Relaxed structures from a DFT study of the aqueous cleavage of the Si-H bond of SiH(SiH3)2-H (a cluster model of silicon) by HF with HCl; 3 further explicit waters, its parts already together

They can include metastable forms and fragments. Learned potentials proposed many of the starting structures.

The reactants' complex (1 Cl, 1 F, 16 H, 3 O and 3 Si atoms, singlet), relaxed in B3LYP-D4 in a continuum of water:
24
pbc="F F F"
Si 1.341 -2.754 0.359
Si -0.551 -1.608 -0.439
Si -0.323 -0.993 -2.692
H -1.728 -2.522 -0.35
F -1.204 1.772 2.613
Cl 2.285 0.762 0.122
O -1.951 2.214 0.219
O 0.841 0.597 2.767
O 0.047 2.338 -1.18
H 1.039 -4.213 0.418
H 1.699 -2.316 1.733
H 2.515 -2.579 -0.531
H -0.857 -0.428 0.405
H -1.445 -0.116 -3.125
H 0.956 -0.288 -2.951
H -0.353 -2.221 -3.534
H -0.274 1.219 2.678
H -1.038 2.27 -0.413
H -2.483 1.455 -0.08
H -1.673 2.023 1.172
H 0.68 -0.347 2.936
H 1.328 0.637 1.889
H 0.804 1.838 -0.755
H 0.345 3.259 -1.263

The products' complex (1 Cl, 1 F, 16 H, 3 O and 3 Si atoms, singlet), relaxed in B3LYP-D4 in a continuum of water:
24
pbc="F F F"
Si 0.124 2.503 1.252
Si 1.087 1.033 -0.306
Si 0.724 1.556 -2.567
H 1.417 -0.529 2.822
F 2.734 1.222 -0.093
Cl -1.887 0.626 -0.664
O -1.443 -1.272 1.774
O -1.04 -2.106 -1.873
O -0.503 -3.121 0.362
H -0.67 3.554 0.565
H -0.74 1.806 2.237
H 1.208 3.19 2.013
H 0.901 -0.4 0.01
H 0.193 0.395 -3.327
H -0.205 2.704 -2.716
H 2.02 1.945 -3.197
H -0.764 -0.873 2.343
H 1.129 -0.169 3.428
H -0.669 -2.746 -0.608
H -1.631 -0.59 1.08
H -1.325 -1.197 -1.596
H -0.266 -1.967 -2.443
H -0.856 -2.369 1.015
H 0.46 -3.197 0.49
